Relaxed structures from a DFT study of interstitial H near the interface of Al2O3 on GaN(0001)

They can include metastable forms and reference structures, such as a clean host or a free molecule. Learned potentials proposed many of the starting structures, and made any amorphous part.

A periodic cell (Al52Ga75H5N75O79, charge +1), relaxed in r2SCAN:
286
Lattice="11.4785 0 0 -0.4415 11.47 0 -0.3313 -0.3754 23.6772" pbc="T T T"
N 0.792 10.092 0.029
N 8.734 2.467 0.101
N 2.525 4.012 0.074
N 10.94 4.793 0.107
N 6.54 0.18 0.222
N 0.333 1.694 0.183
N 7.855 5.498 0.199
N 4.761 6.27 0.154
N 1.682 7.065 0.243
N 6.967 8.553 0.169
N 3.909 9.368 0.182
N 10.039 7.83 0.296
N 9.15 10.889 0.276
Ga 5.156 1.492 0.668
Ga 2.156 2.199 0.702
Ga 7.341 3.702 0.743
Ga 2.545 10.632 0.742
Ga 10.474 3.012 0.77
Ga 4.31 4.475 0.752
Ga 1.221 5.245 0.796
Ga 6.526 6.778 0.842
Ga 3.478 7.577 0.813
Ga 0.346 8.365 0.835
Ga 5.666 9.841 0.834
Ga 10.965 11.343 0.795
Ga 8.302 0.733 0.851
Ga 9.614 6.016 0.868
Ga 8.69 9.091 0.904
N 5.186 1.45 2.654
N 2.113 2.207 2.667
N 10.502 2.978 2.717
N 7.394 3.724 2.706
N 4.309 4.497 2.709
N 1.226 5.267 2.735
N 3.438 7.566 2.747
N 2.542 10.627 2.701
N 10.954 11.379 2.733
N 8.29 0.697 2.773
N 9.621 6.021 2.789
N 6.525 6.797 2.77
N 0.354 8.336 2.765
N 8.725 9.095 2.817
N 5.651 9.862 2.763
Ga 3.433 0.94 3.341
Ga 6.508 0.194 3.37
Ga 0.355 1.701 3.359
Ga 8.734 2.482 3.388
Ga 5.631 3.216 3.351
Ga 2.548 3.981 3.36
Ga 10.951 4.747 3.406
Ga 7.841 5.502 3.383
Ga 4.753 6.277 3.378
Ga 1.673 7.048 3.394
Ga 10.065 7.815 3.413
Ga 6.958 8.583 3.427
Ga 3.869 9.361 3.373
Ga 0.798 10.119 3.402
Ga 9.183 10.891 3.405
N 6.52 0.186 5.315
N 3.427 0.938 5.297
N 0.35 1.695 5.313
N 8.745 2.471 5.334
N 5.643 3.226 5.301
N 2.542 3.986 5.315
N 10.948 4.748 5.35
N 7.851 5.518 5.324
N 4.758 6.292 5.32
N 1.666 7.044 5.339
N 3.869 9.359 5.32
N 0.787 10.108 5.342
N 9.188 10.885 5.347
N 10.066 7.812 5.352
N 6.97 8.593 5.359
Ga 4.314 4.5 5.935
Ga -0.083 -0.081 5.995
Ga 8.291 0.682 5.968
Ga 5.187 1.448 5.953
Ga 2.107 2.202 5.972
Ga 10.514 2.962 5.988
Ga 7.409 3.737 5.96
Ga 1.23 5.262 5.993
Ga 9.615 6.025 5.974
Ga 6.532 6.798 5.959
Ga 3.432 7.571 5.957
Ga 0.35 8.325 5.993
Ga 8.75 9.097 5.984
Ga 5.634 9.875 5.964
Ga 2.547 10.632 5.974
N -0.069 -0.093 7.948
N 8.297 0.67 7.915
N 5.178 1.451 7.896
N 2.1 2.201 7.93
N 10.523 2.951 7.944
N 7.418 3.739 7.905
N 4.317 4.512 7.873
N 9.612 6.022 7.92
N 6.545 6.814 7.898
N 3.43 7.577 7.901
N 0.353 8.315 7.942
N 8.77 9.094 7.928
N 5.635 9.883 7.907
N 2.537 10.631 7.92
N 1.223 5.261 7.961
Ga 8.741 2.452 8.544
Ga 5.639 3.234 8.506
Ga 2.576 3.976 8.542
Ga 4.772 6.302 8.489
Ga 6.982 8.618 8.514
Ga 3.866 9.367 8.54
Ga 6.517 0.204 8.553
Ga 3.425 0.933 8.582
Ga 0.355 1.67 8.63
Ga 10.909 4.749 8.578
Ga 7.847 5.528 8.558
Ga 1.682 7.059 8.574
Ga 10.071 7.789 8.585
Ga 0.795 10.087 8.612
Ga 9.199 10.884 8.579
N 5.638 3.256 10.43
N 4.786 6.322 10.41
N 6.996 8.666 10.444
N 6.496 0.251 10.497
N 3.403 0.93 10.536
N 8.743 2.454 10.48
N 2.607 3.973 10.502
N 7.82 5.534 10.519
N 10.076 7.755 10.538
N 3.859 9.381 10.48
N 9.223 10.892 10.524
N 0.352 1.64 10.626
N 10.882 4.745 10.552
N 1.705 7.034 10.556
N 0.807 10.026 10.577
Ga 7.398 3.721 11.049
Ga 1.233 5.219 10.988
Ga 5.642 9.924 11.048
Ga 10.478 2.93 11.135
Ga 4.383 4.558 11.062
Ga 6.517 6.869 11.063
Ga 3.496 7.591 11.08
Ga 8.78 9.115 11.081
Ga 8.285 0.672 11.177
Ga 5.156 1.519 11.157
Ga 2.129 2.216 11.205
Ga 0.347 8.243 11.24
Ga 2.544 10.618 11.204
Ga 9.541 6.021 11.264
Ga -0.505 11.278 11.293
H 8.318 0.623 12.711
O 1.128 5.036 12.82
O 6.593 7.384 12.83
O 4.819 1.91 12.938
O 7.324 3.376 12.876
O 4.78 4.774 12.909
O 3.894 7.513 12.882
O 9.085 8.975 12.913
O 5.361 10 12.867
O 1.826 2.458 13.052
O 10.393 3.011 13.076
O 9.035 6.13 13.128
O -0.24 10.729 13.094
O 2.571 10.857 13.092
O 0.239 7.872 13.154
Al 8.155 7.679 13.643
Al 5.607 3.299 13.726
Al 0.503 3.609 13.771
Al 5.308 8.386 13.79
Al 8.732 2.901 13.881
Al 4.042 6.069 13.902
Al 0.858 6.393 13.908
Al 4.193 10.902 13.908
Al 10.583 9.218 14.048
Al 1.143 11.163 14.298
Al 2.814 2.414 14.538
O 2.44 6.207 14.747
O 8.653 1.333 14.758
O -0.281 5.24 14.782
O 6.978 8.618 14.847
Al 9.351 5.73 14.897
O 5.525 0.47 15.016
O 4.102 3.593 14.974
O 4.26 9.426 14.952
O 5.089 6.854 15.062
O 9.664 7.63 15.08
O 0.415 0.803 15.177
O 3.019 0.771 15.24
O 6.644 2.974 15.222
O 8.983 4.008 15.196
O 0.736 9.651 15.225
O 9.454 10.247 15.216
Al 10.144 0.504 15.367
O 1.329 3.184 15.374
Al 7.018 1.173 15.588
O 7.544 5.938 15.67
Al 7.967 9.643 15.93
Al 6.512 7.319 16.111
Al 7.455 4.218 16.277
Al 4.49 0.846 16.491
Al 2.442 6.504 16.491
Al 0.611 1.973 16.637
Al -0.099 5.028 16.567
Al 4.081 9.174 16.637
O 7.249 11.088 16.552
Al 4.317 3.958 16.69
O 2.598 8.229 16.848
O 10.319 1.423 16.86
O 9.788 5.829 16.902
O 0.778 6.457 16.902
Al 1.007 9.143 16.878
Al 9.658 7.627 16.962
O 7.999 8.275 17.075
O 6.141 1.436 17.213
O 3.804 2.374 17.275
O 5.893 4.501 17.323
O 5.34 8.075 17.337
O 3.236 5.219 17.409
O 10.804 8.906 17.416
O -0.049 3.546 17.514
O 3.973 10.759 17.455
O 8.489 3.839 17.817
Al 9.554 2.461 18.031
Al 7.14 0.354 18.072
O 1.503 1.424 18.142
O 1.565 9.878 18.478
Al 9.158 5.399 18.57
O 8.481 1.186 18.759
Al 3.261 2.323 18.948
O 9.724 7.223 18.968
Al 5.05 7.704 19.039
Al 5.824 4.67 19.11
Al 10.288 9.317 19.087
Al 1.529 -0.007 19.218
O 5.913 10.751 19.24
O 2.12 3.695 19.343
O 7.465 5.573 19.329
O 8.69 10.108 19.345
O -0.634 11.036 19.3
Al 0.3 3.469 19.385
Al 2.913 5.331 19.361
O 4.634 6.038 19.404
O 3.748 8.828 19.432
Al 4.089 10.667 19.351
O 10.538 2.209 19.526
O 10.705 4.967 19.459
O 1.675 6.657 19.47
O 3.396 0.618 19.596
H 7.321 6.508 19.623
Al 1.941 8.464 19.65
Al 9.85 0.502 19.676
O 4.8 3.309 19.665
Al -0.185 6.681 19.814
Al 7.127 9.645 19.838
O 6.54 8.02 19.894
O 0.112 8.521 20.076
O 1.577 -0.271 21.136
O 6.717 2.082 21.316
O 0.529 3.638 21.311
O 3.08 5.127 21.294
O 3.98 10.636 21.32
O 9.296 0.621 21.407
O 3.406 2.297 21.542
Al 5.234 2.944 21.527
O 5.898 4.821 21.484
O 2.04 8.661 21.469
O 8.89 3.918 21.571
O 10.782 6.334 21.552
O 7.242 9.715 21.611
Al 3.164 0.467 21.677
O 8.002 6.86 21.737
O 4.845 7.658 21.726
O 10.011 9.25 21.742
Al 0.473 9.597 21.765
Al 8.323 2.124 21.891
Al 2.234 3.651 21.867
Al 10.593 4.538 21.896
Al 6.626 8.06 21.936
Al 7.595 5.111 22.024
Al 4.502 5.907 21.97
Al 3.665 9.019 22.007
Al 8.753 10.468 22.138
Al 9.627 7.523 22.152
H -0.017 1.298 22.839
H 6.237 -0.225 22.878
H 1.346 6.721 22.9
N 3.091 0.518 23.645
N 5.266 2.883 23.634

A periodic cell (Al52Ga75H5N75O79, net moment 1 μB), relaxed in r2SCAN:
286
Lattice="11.4785 0 0 -0.4415 11.47 0 -0.3313 -0.3754 23.6772" pbc="T T T"
N 7.866 5.508 0.027
N 8.736 2.462 0.116
N 2.523 4.011 0.067
N 6.965 8.559 0.146
N 0.802 10.101 0.071
N 6.535 0.176 0.224
N 0.333 1.693 0.196
N 10.953 4.78 0.155
N 4.749 6.275 0.169
N 3.897 9.365 0.171
N 1.68 7.066 0.259
N 10.044 7.839 0.327
N 9.158 10.899 0.289
Ga 5.157 1.492 0.674
Ga 2.155 2.202 0.708
Ga 7.349 3.745 0.682
Ga 4.309 4.472 0.75
Ga 10.47 3.002 0.795
Ga 1.23 5.244 0.818
Ga 9.574 6.003 0.828
Ga 6.554 6.755 0.781
Ga 3.477 7.577 0.828
Ga 5.66 9.833 0.823
Ga 2.556 10.637 0.766
Ga 10.965 11.35 0.825
Ga 8.291 0.735 0.859
Ga 0.349 8.363 0.863
Ga 8.679 9.098 0.905
N 5.179 1.448 2.658
N 2.106 2.206 2.673
N 10.493 2.973 2.734
N 7.388 3.736 2.671
N 4.301 4.494 2.707
N 6.526 6.792 2.732
N 2.54 10.627 2.718
N 8.279 0.696 2.779
N 1.224 5.266 2.751
N 9.604 6.018 2.765
N 3.432 7.568 2.757
N 0.35 8.335 2.784
N 8.714 9.098 2.817
N 5.641 9.858 2.755
N 10.947 11.379 2.755
Ga 5.633 3.219 3.336
Ga 6.498 0.189 3.371
Ga 3.428 0.943 3.35
Ga 0.35 1.702 3.373
Ga 8.715 2.488 3.381
Ga 2.545 3.978 3.368
Ga 10.936 4.751 3.398
Ga 7.831 5.501 3.374
Ga 4.756 6.275 3.362
Ga 1.67 7.046 3.406
Ga 10.05 7.808 3.404
Ga 6.946 8.574 3.414
Ga 3.866 9.36 3.383
Ga 0.792 10.118 3.415
Ga 9.17 10.892 3.413
N 6.507 0.181 5.319
N 3.416 0.935 5.307
N 0.338 1.693 5.325
N 8.726 2.47 5.333
N 5.633 3.223 5.295
N 2.533 3.982 5.324
N 10.932 4.748 5.346
N 7.835 5.515 5.321
N 4.749 6.288 5.313
N 1.655 7.041 5.348
N 10.05 7.808 5.349
N 3.859 9.355 5.329
N 6.953 8.589 5.353
N 0.774 10.105 5.353
N 9.171 10.883 5.355
Ga 4.307 4.497 5.931
Ga 11.379 -0.086 5.996
Ga 8.273 0.681 5.972
Ga 5.177 1.447 5.953
Ga 2.096 2.199 5.978
Ga 10.495 2.962 5.981
Ga 7.392 3.736 5.961
Ga 1.215 5.258 5.989
Ga 9.599 6.022 5.971
Ga 6.517 6.796 5.956
Ga 3.422 7.565 5.956
Ga 0.335 8.319 5.992
Ga 8.732 9.093 5.981
Ga 5.623 9.872 5.969
Ga 2.535 10.628 5.978
N -0.093 -0.102 7.949
N 8.273 0.668 7.927
N 5.162 1.448 7.901
N 2.084 2.193 7.941
N 10.499 2.949 7.941
N 7.394 3.735 7.913
N 4.304 4.507 7.877
N 9.59 6.017 7.921
N 6.523 6.816 7.9
N 3.41 7.571 7.904
N 0.333 8.308 7.946
N 8.745 9.092 7.931
N 5.616 9.886 7.918
N 2.517 10.622 7.926
N 1.202 5.257 7.959
Ga 8.721 2.45 8.545
Ga 5.617 3.226 8.516
Ga 2.557 3.977 8.532
Ga 4.751 6.3 8.487
Ga 6.959 8.619 8.52
Ga 3.848 9.359 8.541
Ga 6.494 0.206 8.572
Ga 3.413 0.921 8.576
Ga 0.328 1.663 8.614
Ga 10.891 4.744 8.572
Ga 7.822 5.526 8.552
Ga 1.662 7.05 8.574
Ga 10.048 7.788 8.576
Ga 0.773 10.08 8.611
Ga 9.176 10.881 8.58
N 4.759 6.321 10.412
N 6.461 0.262 10.532
N 3.388 0.905 10.538
N 8.724 2.451 10.488
N 5.609 3.24 10.456
N 2.587 3.971 10.496
N 7.786 5.53 10.518
N 10.047 7.755 10.531
N 6.964 8.671 10.457
N 3.836 9.37 10.483
N 9.197 10.89 10.53
N 0.317 1.624 10.61
N 10.859 4.739 10.553
N 1.681 7.018 10.567
N 0.779 10.013 10.579
Ga 7.377 3.715 11.045
Ga 1.207 5.204 10.998
Ga 2.099 2.195 11.131
Ga 10.462 2.924 11.131
Ga 4.358 4.559 11.058
Ga 6.486 6.871 11.061
Ga 3.469 7.587 11.084
Ga 8.753 9.113 11.074
Ga 5.606 9.931 11.071
Ga 8.263 0.67 11.188
Ga 5.103 1.522 11.194
Ga 9.516 6.019 11.234
Ga 0.319 8.227 11.235
Ga 2.517 10.593 11.206
Ga -0.528 11.265 11.295
H 8.305 0.624 12.724
O 1.088 4.982 12.84
O 6.534 7.391 12.835
O 7.311 3.341 12.876
O 4.8 4.8 12.9
O 3.863 7.527 12.896
O 9.043 8.978 12.914
O 5.291 10.034 12.887
O 4.662 1.999 13.007
O 1.855 2.377 12.969
O 10.42 2.98 13.094
O 8.988 6.141 13.093
O 0.195 7.826 13.143
O -0.271 10.691 13.107
O 2.526 10.792 13.094
Al 8.097 7.687 13.626
Al 5.62 3.346 13.748
Al 0.593 3.482 13.733
Al 5.258 8.424 13.794
Al 8.748 2.899 13.879
Al 4.043 6.072 13.894
Al 0.845 6.361 13.908
Al 10.552 9.189 14.037
Al 4.119 10.934 13.981
Al 3.012 2.33 14.342
Al 1.125 11.058 14.313
O 2.437 6.181 14.727
O 8.687 1.344 14.772
Al 9.356 5.735 14.81
O 6.932 8.641 14.836
O -0.297 5.33 14.875
O 5.588 0.489 15.004
O 4.157 3.618 14.981
O 9.595 7.626 15.041
O 4.252 9.448 14.994
O 5.053 6.855 15.089
O 0.484 0.733 15.205
O 3.148 0.691 15.163
O 6.671 2.998 15.224
O 8.968 4.056 15.156
O 0.665 9.524 15.236
O 9.433 10.254 15.232
O 1.467 3.092 15.264
Al 10.2 0.513 15.36
Al 7.052 1.208 15.594
O 7.556 5.988 15.688
Al 7.907 9.696 15.899
Al 6.469 7.342 16.119
Al 7.457 4.255 16.266
Al 4.535 0.864 16.494
Al 2.514 6.528 16.452
Al 0.715 2.045 16.583
O 7.244 11.128 16.569
Al 4.335 3.971 16.706
Al -0.119 5.232 16.662
Al 4.099 9.207 16.685
O 10.394 1.553 16.776
O 0.79 6.736 16.805
Al 9.5 7.657 16.846
Al 0.93 8.819 16.846
O 2.673 8.223 16.855
O 9.772 5.931 17.084
O 7.919 8.342 17.069
O 6.17 1.488 17.213
O 3.829 2.376 17.27
O 5.919 4.536 17.359
O 3.207 5.222 17.398
O 5.343 8.088 17.369
O 0.152 3.688 17.451
O 10.681 8.792 17.459
O 4.013 10.792 17.488
O 8.523 3.823 17.728
Al 9.543 2.445 17.98
Al 7.135 0.393 18.083
O 1.547 1.441 18.101
O 1.471 9.793 18.429
O 8.524 1.174 18.73
Al 9.05 5.283 18.701
Al 3.297 2.324 18.954
Al 1.585 -0.015 19.138
Al 5.077 7.7 19.079
Al 10.358 9.457 19.057
Al 5.881 4.632 19.191
O 9.393 7.104 19.246
O -0.602 11.133 19.244
Al 0.344 3.516 19.333
O 5.931 10.821 19.278
O 10.562 2.274 19.441
O 2.161 3.693 19.361
O 10.744 5.014 19.398
Al 2.942 5.332 19.377
O 4.655 6.025 19.398
O 3.737 8.834 19.435
O 8.736 10.119 19.388
Al 4.114 10.67 19.388
O 1.665 6.638 19.463
O 3.387 0.594 19.579
Al 1.914 8.453 19.63
Al 9.892 0.576 19.698
O 4.809 3.269 19.666
O 7.529 5.16 19.709
H 8.628 7.306 19.814
Al -0.174 6.642 19.917
O 6.541 8.111 19.921
Al 7.145 9.718 19.875
O 0.033 8.444 20
O 1.571 -0.28 21.119
O 6.744 2.102 21.323
O 0.534 3.648 21.287
O 3.052 5.152 21.298
O 3.967 10.63 21.325
O 9.349 0.655 21.413
O 1.993 8.662 21.446
O 3.398 2.285 21.535
O 5.802 4.785 21.528
Al 5.241 2.943 21.56
O 8.977 3.861 21.579
O 10.791 6.299 21.611
O 7.271 9.769 21.638
Al 3.148 0.466 21.692
Al 7.601 5.124 21.674
O 8.05 6.943 21.696
O 4.833 7.656 21.712
O 10.072 9.275 21.772
Al 0.484 9.64 21.839
Al 8.345 2.146 21.919
Al 2.235 3.652 21.856
Al 6.636 8.089 21.909
Al 10.616 4.494 21.975
Al 4.48 5.906 21.996
Al 3.639 9.004 21.997
Al 9.656 7.538 22.2
Al 8.793 10.493 22.153
H 6.241 -0.225 22.88
H -0.026 1.295 22.851
H 1.343 6.714 22.916
N 3.087 0.516 23.648
N 5.259 2.872 23.632

A periodic cell (Al52Ga75H5N75O79, charge +1), relaxed in HSE06:
286
Lattice="11.4785 0 0 -0.4415 11.47 0 -0.3313 -0.3754 23.6772" pbc="T T T"
N 0.791 10.093 0.034
N 8.733 2.467 0.109
N 2.524 4.011 0.072
N 10.94 4.792 0.112
N 6.539 0.179 0.229
N 0.331 1.694 0.191
N 7.854 5.498 0.205
N 4.759 6.273 0.16
N 1.68 7.066 0.25
N 6.965 8.553 0.172
N 3.908 9.368 0.18
N 10.039 7.83 0.298
N 9.149 10.889 0.274
Ga 5.155 1.492 0.67
Ga 2.155 2.2 0.703
Ga 7.34 3.703 0.746
Ga 2.545 10.633 0.741
Ga 10.474 3.012 0.776
Ga 4.307 4.476 0.752
Ga 1.221 5.245 0.797
Ga 6.525 6.778 0.844
Ga 3.476 7.579 0.817
Ga 0.344 8.365 0.838
Ga 5.663 9.841 0.835
Ga 10.963 11.343 0.797
Ga 8.301 0.731 0.854
Ga 9.614 6.016 0.869
Ga 8.69 9.092 0.902
N 5.185 1.451 2.657
N 2.113 2.208 2.669
N 10.501 2.979 2.722
N 7.393 3.725 2.709
N 4.308 4.498 2.711
N 1.226 5.267 2.737
N 2.542 10.627 2.701
N 10.953 11.379 2.735
N 8.29 0.697 2.776
N 9.62 6.022 2.79
N 6.524 6.798 2.772
N 3.437 7.567 2.751
N 0.353 8.337 2.768
N 8.724 9.096 2.816
N 5.649 9.862 2.764
Ga 3.432 0.941 3.342
Ga 6.507 0.194 3.371
Ga 0.355 1.701 3.361
Ga 8.733 2.482 3.389
Ga 5.63 3.218 3.351
Ga 2.548 3.982 3.361
Ga 10.951 4.748 3.407
Ga 7.841 5.503 3.383
Ga 4.752 6.278 3.379
Ga 1.672 7.048 3.396
Ga 10.064 7.816 3.413
Ga 6.957 8.584 3.427
Ga 3.868 9.363 3.375
Ga 0.797 10.12 3.403
Ga 9.182 10.891 3.406
N 6.52 0.187 5.316
N 3.426 0.94 5.298
N 0.35 1.696 5.314
N 8.744 2.472 5.335
N 5.641 3.228 5.301
N 2.542 3.987 5.316
N 7.851 5.519 5.324
N 4.757 6.293 5.322
N 1.666 7.045 5.34
N 3.868 9.36 5.321
N 0.787 10.11 5.343
N 9.188 10.886 5.348
N 10.947 4.75 5.351
N 10.066 7.813 5.352
N 6.969 8.594 5.359
Ga 4.314 4.502 5.935
Ga -0.084 -0.08 5.995
Ga 8.291 0.683 5.967
Ga 5.186 1.45 5.953
Ga 2.106 2.204 5.973
Ga 10.514 2.963 5.987
Ga 7.408 3.739 5.959
Ga 1.23 5.264 5.993
Ga 9.615 6.026 5.974
Ga 6.531 6.799 5.958
Ga 3.432 7.572 5.957
Ga 0.35 8.326 5.992
Ga 8.749 9.098 5.984
Ga 5.634 9.876 5.963
Ga 2.547 10.634 5.974
N -0.069 -0.091 7.948
N 8.298 0.673 7.914
N 5.178 1.453 7.895
N 2.1 2.203 7.931
N 10.524 2.954 7.942
N 7.417 3.742 7.903
N 4.316 4.514 7.873
N 9.612 6.024 7.919
N 6.544 6.816 7.897
N 3.431 7.578 7.902
N 0.353 8.317 7.942
N 8.77 9.095 7.928
N 5.635 9.885 7.906
N 2.537 10.633 7.92
N 1.223 5.263 7.961
Ga 8.741 2.456 8.538
Ga 5.638 3.237 8.503
Ga 2.575 3.978 8.542
Ga 4.772 6.303 8.489
Ga 6.982 8.62 8.513
Ga 3.867 9.369 8.538
Ga 6.517 0.206 8.551
Ga 3.425 0.935 8.581
Ga 0.355 1.673 8.628
Ga 10.909 4.751 8.577
Ga 7.847 5.53 8.556
Ga 1.682 7.06 8.573
Ga 10.071 7.791 8.582
Ga 0.795 10.088 8.612
Ga 9.2 10.885 8.577
N 5.637 3.259 10.428
N 4.788 6.322 10.411
N 6.997 8.67 10.443
N 6.497 0.252 10.495
N 3.402 0.933 10.535
N 8.745 2.462 10.472
N 2.606 3.977 10.501
N 7.819 5.536 10.517
N 10.077 7.757 10.535
N 3.858 9.383 10.478
N 9.225 10.894 10.524
N 0.351 1.643 10.625
N 10.882 4.748 10.55
N 1.706 7.035 10.555
N 0.809 10.026 10.577
Ga 7.396 3.723 11.047
Ga 1.232 5.221 10.989
Ga 5.641 9.927 11.047
Ga 10.477 2.934 11.134
Ga 4.383 4.559 11.064
Ga 6.519 6.874 11.061
Ga 3.498 7.593 11.075
Ga 8.781 9.116 11.079
Ga 8.287 0.68 11.164
Ga 5.156 1.521 11.152
Ga 2.127 2.219 11.202
Ga 0.347 8.242 11.239
Ga 2.545 10.621 11.204
Ga 9.54 6.024 11.26
Ga -0.503 11.279 11.29
H 8.33 0.654 12.705
O 1.119 5.036 12.82
O 6.6 7.391 12.827
O 4.824 1.909 12.93
O 7.321 3.376 12.872
O 4.771 4.769 12.915
O 3.904 7.514 12.876
O 9.092 8.974 12.911
O 5.356 10 12.866
O 1.829 2.462 13.05
O 10.392 3.013 13.074
O 9.038 6.137 13.127
O -0.234 10.728 13.093
O 2.571 10.855 13.093
O 0.242 7.868 13.154
Al 8.161 7.682 13.642
Al 5.604 3.291 13.726
Al 0.503 3.607 13.768
Al 5.313 8.388 13.788
Al 8.725 2.9 13.878
Al 4.05 6.078 13.897
Al 0.858 6.389 13.911
Al 4.19 10.898 13.911
Al 10.588 9.22 14.045
Al 1.143 11.155 14.303
Al 2.809 2.405 14.538
O 2.447 6.207 14.74
O 8.657 1.334 14.757
O -0.281 5.238 14.784
O 6.984 8.62 14.843
Al 9.349 5.734 14.895
O 5.524 0.469 15.013
O 4.104 3.571 14.98
O 4.267 9.426 14.954
O 5.095 6.863 15.056
O 9.658 7.63 15.08
O 0.42 0.795 15.185
O 3.021 0.766 15.239
O 6.651 2.97 15.216
O 8.976 4.015 15.186
O 0.732 9.643 15.227
O 9.46 10.25 15.211
Al 10.148 0.507 15.367
O 1.325 3.175 15.369
Al 7.019 1.17 15.582
O 7.543 5.942 15.681
Al 7.977 9.641 15.92
Al 6.516 7.327 16.106
Al 7.457 4.218 16.272
Al 4.494 0.841 16.489
Al 2.448 6.499 16.485
O 7.257 11.085 16.54
Al 0.614 1.974 16.639
Al -0.098 5.033 16.567
Al 4.084 9.169 16.637
Al 4.315 3.944 16.693
O 2.602 8.224 16.844
O 10.325 1.437 16.851
O 9.79 5.828 16.899
O 0.782 6.465 16.882
Al 1.004 9.122 16.875
Al 9.652 7.624 16.963
O 7.999 8.282 17.07
O 6.147 1.424 17.205
O 3.809 2.363 17.286
O 5.892 4.488 17.322
O 5.341 8.071 17.338
O 3.235 5.212 17.406
O 10.8 8.899 17.419
O -0.033 3.554 17.514
O 3.976 10.754 17.456
O 8.495 3.837 17.809
Al 9.552 2.457 18.028
Al 7.145 0.34 18.061
O 1.501 1.426 18.151
O 1.556 9.868 18.476
Al 9.159 5.393 18.565
O 8.485 1.174 18.747
Al 3.26 2.32 18.956
O 9.721 7.211 18.962
Al 5.049 7.704 19.04
Al 5.818 4.67 19.103
Al 10.294 9.321 19.086
Al 1.531 -0.013 19.217
O 5.917 10.743 19.234
O 7.462 5.561 19.328
Al 4.089 10.662 19.349
O -0.634 11.038 19.302
Al 0.299 3.468 19.382
O 2.121 3.692 19.354
Al 2.913 5.329 19.363
O 4.631 6.038 19.398
O 3.744 8.826 19.432
O 8.696 10.103 19.36
O 10.533 2.211 19.52
O 10.704 4.963 19.457
O 1.67 6.655 19.467
O 3.393 0.611 19.596
H 7.321 6.49 19.625
Al 9.849 0.503 19.678
O 4.8 3.314 19.672
Al 1.935 8.461 19.65
Al -0.193 6.676 19.812
Al 7.13 9.64 19.842
O 6.536 8.019 19.899
O 0.106 8.515 20.078
O 1.578 -0.277 21.134
O 6.719 2.097 21.327
O 0.527 3.641 21.311
O 3.084 5.127 21.295
O 3.976 10.632 21.317
O 9.29 0.623 21.408
O 3.406 2.293 21.539
Al 5.234 2.953 21.534
O 5.896 4.825 21.496
O 10.773 6.33 21.55
O 2.036 8.659 21.467
O 8.89 3.918 21.585
O 7.245 9.71 21.613
Al 3.163 0.462 21.675
O 7.999 6.858 21.743
O 4.843 7.657 21.729
O 10.015 9.248 21.75
Al 0.473 9.596 21.768
Al 8.32 2.127 21.902
Al 2.235 3.651 21.861
Al 10.592 4.538 21.9
Al 6.625 8.057 21.939
Al 7.593 5.11 22.033
Al 4.502 5.906 21.977
Al 3.66 9.018 22.004
Al 8.754 10.465 22.134
Al 9.624 7.521 22.155
H -0.02 1.3 22.849
H 6.237 -0.227 22.887
H 1.344 6.723 22.91
N 3.091 0.519 23.646
N 5.264 2.884 23.642
